Relaxed crystal structures

VCoGe (F-43m), relaxed in r2SCAN:
{"group": "F-43m", "cell": {"a": 5.469}, "sites": [["V", "4b", 0.5, 0.5, 0.5], ["Co", "4c", 0.25, 0.25, 0.25], ["Ge", "4a", 0, 0, 0]]}

VMnRuSi (F-43m), relaxed in r2SCAN:
{"group": "F-43m", "cell": {"a": 5.762}, "sites": [["V", "4b", 0.5, 0.5, 0.5], ["Mn", "4c", 0.25, 0.25, 0.25], ["Ru", "4d", 0.75, 0.75, 0.75], ["Si", "4a", 0, 0, 0]]}

LiVRuSi (F-43m), relaxed in r2SCAN:
{"group": "F-43m", "cell": {"a": 5.821}, "sites": [["V", "4b", 0.5, 0.5, 0.5], ["Ru", "4c", 0.25, 0.25, 0.25], ["Li", "4d", 0.75, 0.75, 0.75], ["Si", "4a", 0, 0, 0]]}

LiVRuGe (F-43m), relaxed in r2SCAN:
{"group": "F-43m", "cell": {"a": 5.906}, "sites": [["V", "4b", 0.5, 0.5, 0.5], ["Ru", "4c", 0.25, 0.25, 0.25], ["Li", "4d", 0.75, 0.75, 0.75], ["Ge", "4a", 0, 0, 0]]}

LiVFeGe (F-43m), relaxed in r2SCAN:
{"group": "F-43m", "cell": {"a": 5.773}, "sites": [["V", "4b", 0.5, 0.5, 0.5], ["Fe", "4c", 0.25, 0.25, 0.25], ["Li", "4d", 0.75, 0.75, 0.75], ["Ge", "4a", 0, 0, 0]]}

LiVRuSi (P4/nmm), relaxed in r2SCAN:
{"group": "P4/nmm", "origin": 1, "cell": {"a": 4.171, "c": 5.845}, "sites": [["Ru", "2a", 0, 0, 0], ["Li", "2b", 0, 0, 0.5], ["V", "2c", 0, 0.5, 0.2685], ["Si", "2c", 0, 0.5, 0.7619]]}

LiVRuSi (P4/nmm), relaxed in r2SCAN:
{"group": "P4/nmm", "origin": 1, "cell": {"a": 2.955, "c": 12.278}, "sites": [["V", "2c", 0, 0.5, 0.0605], ["Ru", "2c", 0, 0.5, 0.8144], ["Si", "2c", 0, 0.5, 0.2992], ["Li", "2c", 0, 0.5, 0.5748]]}
